Relaxed surfaces of CuMg8As6 (P31m)

Miller indices refer to the conventional cell with roughly a = 7.3 Å, c = 6.7 Å. A slab's termination, or an adsorbate's site, needn't be the most stable one. Unless it was free, the lattice is the bulk crystal's, which may come from another functional.

A (11-21) slab (24 As, 4 Cu and 32 Mg atoms), relaxed in r2SCAN with the first 27 atoms held:
60
Lattice="9.898 0 0 1.8685 9.7201 0 0 0 25.9399" pbc="T T F"
Cu 2.768 2.286 10.501
As 5.169 1.702 10.999
As 2.647 4.755 10.999
As 9.869 8.152 11.184
Mg 5.436 4.49 11.333
Mg 8.162 1.241 11.392
Mg 2.759 7.781 11.392
As 1.038 0.857 11.719
As 8.301 4.132 11.689
As 5.625 7.372 11.689
Mg 3.42 0.156 12.316
Mg 0.799 3.329 12.316
Mg 8.02 6.625 12.382
Mg 5.646 1.939 13.558
Mg 2.97 5.179 13.558
Cu 9.989 8.252 13.7
As 8 1 14.198
As 2.493 7.667 14.198
As 5.324 4.398 14.382
Mg 0.891 0.736 14.532
Mg 8.112 4.026 14.591
Mg 5.485 7.206 14.591
As 3.756 0.377 14.888
As 1.08 3.617 14.888
As 8.259 6.823 14.918
Mg 10.642 6.121 15.515
Mg 8.02 9.295 15.515
Mg 10.182 2.942 7.272
Mg 4.811 9.444 7.272
Cu 7.519 6.212 7.741
As 9.784 5.445 7.755
As 7.194 8.58 7.755
As 2.674 2.209 7.955
As 5.652 4.669 8.234
As 8.284 1.383 8.318
As 2.922 7.874 8.318
Mg 10.023 8.28 8.341
Mg 5.467 1.897 8.359
Mg 2.895 5.01 8.359
Mg 7.933 3.857 9.124
Mg 5.285 7.063 9.124
Mg 0.758 0.626 9.187
Mg 10.158 5.659 10.336
Mg 7.475 8.907 10.336
Mg 3.518 2.906 15.777
Cu 6.305 5.208 16.436
Mg 8.306 1.395 16.758
Mg 2.938 7.894 16.758
Mg 3.515 0.152 17.615
As 0.706 0.583 17.617
Mg 0.813 3.423 17.615
As 7.947 3.874 17.561
Mg 8.198 6.772 17.647
As 5.305 7.073 17.561
As 10.985 6.288 18.129
As 8.248 9.601 18.129
Mg 5.902 2.485 18.374
As 3.388 2.799 18.418
Mg 3.554 5.327 18.374
Mg 10.632 8.783 18.662

A (0001) slab (24 As, 4 Cu and 32 Mg atoms), relaxed in r2SCAN with the first 28 atoms held:
60
Lattice="7.279 0 0 0 12.6077 0 0 0 27.7344" pbc="T T F"
Mg 2.376 0 11.421
Mg 6.091 2.058 11.421
Mg 2.451 4.246 11.421
Mg 6.016 6.304 11.421
Mg 2.451 8.362 11.421
Mg 6.091 10.55 11.421
As 3.64 2.101 12.296
As 0 4.203 12.296
As 0 8.405 12.296
As 3.64 10.506 12.296
As 0 0 12.358
As 3.64 6.304 12.358
Mg 4.897 0 13.867
Mg 1.191 2.063 13.867
Mg 4.83 4.241 13.867
Mg 1.258 6.304 13.867
Mg 4.83 8.366 13.867
Mg 1.191 10.545 13.867
As 2.286 0 15.45
As 6.136 1.98 15.45
As 2.496 4.324 15.45
As 5.926 6.304 15.45
As 2.496 8.284 15.45
As 6.136 10.628 15.45
Mg 3.64 2.101 16.214
Mg 0 4.203 16.214
Mg 0 8.405 16.214
Mg 3.64 10.506 16.214
Mg 4.881 4.109 7.874
Mg 1.134 10.61 7.905
Mg 4.79 8.33 7.956
As 2.151 0.123 8.743
As 6.1 1.971 8.718
As 2.546 4.399 8.745
As 5.996 6.244 8.709
As 2.407 8.428 8.676
As 6.03 10.5 8.687
Mg 3.581 2.064 9.532
Mg 0.131 4.105 9.486
Mg 0.027 8.311 9.584
Mg 3.614 10.677 9.57
Cu 7.23 0.087 9.789
Cu 3.709 6.259 9.821
Cu 7.278 12.603 16.06
Cu 3.6 6.346 16.586
Mg 6.085 1.997 18.15
Mg 2.54 4.29 18.098
Mg 2.1 12.478 18.125
Mg 5.877 6.373 18.161
Mg 2.487 8.475 18.19
Mg 6.219 10.638 18.203
As 7.266 8.42 18.913
As 3.691 10.575 18.893
As 3.542 2.047 18.96
As 7.27 4.228 18.966
As 3.581 6.352 19.158
As 7.2 0.073 19.604
Mg 1.137 6.377 19.828
Mg 1.204 2.217 19.981
Mg 4.678 12.595 19.972

A (11-22) slab (30 As, 5 Cu and 40 Mg atoms), relaxed in r2SCAN with the first 30 atoms held:
75
Lattice="9.898 0 0 0 12.6077 0 0 0 26.6512" pbc="T T F"
As 3.465 4.203 11.744
As 3.465 8.405 11.744
As 3.507 0 11.79
Mg 1.999 2.058 11.906
Mg 1.999 10.55 11.906
Mg 1.944 6.304 11.957
Mg 5.455 6.304 12.047
Mg 5.406 2.063 12.092
Mg 5.406 10.545 12.092
Mg 8.797 2.101 12.159
Mg 8.797 10.506 12.159
As 7.438 4.324 12.372
Cu 8.999 6.304 12.378
As 7.438 8.284 12.372
As 7.284 0 12.514
As 0.789 2.101 14.21
As 0.789 10.506 14.21
As 0.831 6.304 14.256
Mg 9.165 0 14.423
Mg 9.22 4.246 14.372
Mg 9.22 8.362 14.372
Mg 2.778 0 14.513
Mg 2.729 4.241 14.559
Mg 6.12 4.203 14.625
Mg 2.729 8.366 14.559
Mg 6.12 8.405 14.625
Cu 6.322 0 14.844
As 4.762 1.98 14.838
As 4.762 10.628 14.838
As 4.607 6.304 14.98
Mg 4.741 10.634 7.3
Mg 4.578 2.228 7.38
As 3.357 4.456 7.393
As 3.16 8.576 7.369
As 3.167 0.126 7.471
Cu 4.2 6.543 7.787
Mg 1.748 10.716 7.906
As 6.242 6.342 9.068
As 6.446 10.556 9.246
As 6.414 2.132 9.261
Mg 1.683 4.193 9.448
Mg 4.852 8.518 9.549
Mg 4.875 0.03 9.571
Mg 4.867 4.229 9.601
Mg 1.692 8.206 9.577
Cu 2.087 0.344 9.691
Mg 8.217 0.032 9.778
Mg 8.086 4.268 9.781
Mg 8.163 8.369 9.775
As 0.25 1.976 9.889
As 0.174 10.466 9.886
As 0.031 6.243 10.057
Cu 2.751 6.313 16.52
As 8.044 4.226 16.667
As 8.006 8.39 16.74
Mg 0.164 2.236 16.842
Mg 0.155 10.48 16.844
Mg 6.526 10.593 16.771
As 8.134 0.034 16.859
Mg 6.516 2.146 16.904
Mg 0.041 6.207 16.871
Mg 3.379 10.495 17.049
Mg 3.407 2.029 17.088
Mg 6.332 6.175 17.123
As 1.864 8.382 17.426
As 2.017 4.233 17.476
As 1.827 12.565 17.473
Mg 6.684 0.026 19.03
Mg 4.128 4.408 19.021
Mg 3.812 8.055 19.02
Mg 6.817 8.457 19.076
As 5.151 2.038 19.219
As 5.21 10.485 19.171
Mg 3.624 12.59 19.296
As 5.584 6.363 19.665

A (21-31) slab (30 As, 5 Cu and 40 Mg atoms), relaxed in r2SCAN with the first 27 atoms held:
75
Lattice="9.898 0 0 3.4845 13.8491 0 0 0 26.1559" pbc="T T F"
As 4.522 12.847 11.108
As 6.132 8.888 11.308
Mg 6.905 13.667 11.527
Mg 8.92 9.222 11.572
Mg 10.999 4.675 11.65
As 11.786 9.653 11.836
As 3.455 5.625 12.272
Mg 4.283 10.579 12.26
Mg 6.244 6.035 12.389
Cu 8.121 1.717 12.498
As 9.109 6.501 12.584
As 0.624 2.401 12.848
Mg 3.617 2.94 13.124
Mg 11.505 7.388 13.086
Mg 9.131 12.219 13.147
As 6.391 3.389 13.353
As 11.485 13.28 13.553
Mg 8.773 4.21 13.773
Mg 4.375 13.614 13.817
Mg 6.454 9.067 13.896
As 3.756 0.196 14.081
Mg 6.152 1.122 14.506
As 8.808 10.017 14.517
Mg 11.597 10.427 14.634
Cu 3.576 6.109 14.744
As 4.564 10.893 14.829
As 5.977 6.793 15.093
Mg 3.819 9.62 7.249
As 6.217 10.564 7.76
As 11.774 11.395 7.945
Mg 8.905 10.691 8.224
As 3.387 7.324 8.334
Cu 11.049 6.554 8.524
As 9.191 8.144 8.617
Mg 8.23 3.44 8.704
Mg 4.251 12.125 8.664
Mg 6.423 7.997 8.806
As 10.644 4.288 9.069
Mg 11.466 9.189 9.278
As 6.385 5.22 9.398
Mg 5.637 0.369 9.475
Mg 3.612 4.785 9.552
As 8 1.236 10.017
Mg 8.759 6.092 10.066
As 3.731 2.062 10.164
Cu 6.267 11.136 10.19
Mg 0.889 1.729 10.344
As 8.674 11.895 10.58
Mg 11.627 12.326 10.721
Mg 6.095 3.035 10.836
Mg 3.767 7.827 10.881
Mg 1.067 2.742 15.382
Mg 8.966 7.35 15.522
Mg 6.998 11.801 15.532
As 11.752 7.724 15.64
As 3.412 3.803 15.896
Mg 6.11 4.082 15.875
Mg 4.248 8.595 16.04
Mg 11.807 13.57 16.107
As 9.044 4.623 16.369
Mg 3.513 1.111 16.663
Mg 1.578 5.419 16.67
As 0.717 0.634 16.847
Cu 9.337 10.198 16.85
As 6.361 1.501 17.106
As 11.366 11.403 17.416
Mg 8.747 2.36 17.498
Mg 4.294 11.598 17.451
Mg 6.493 7.415 17.623
Mg 11.675 8.912 18.038
Mg 9.359 12.939 17.971
As 6.85 12.576 18.057
As 8.872 8.309 18.236
As 4.561 9.003 18.593
Mg 6.98 10.12 18.715
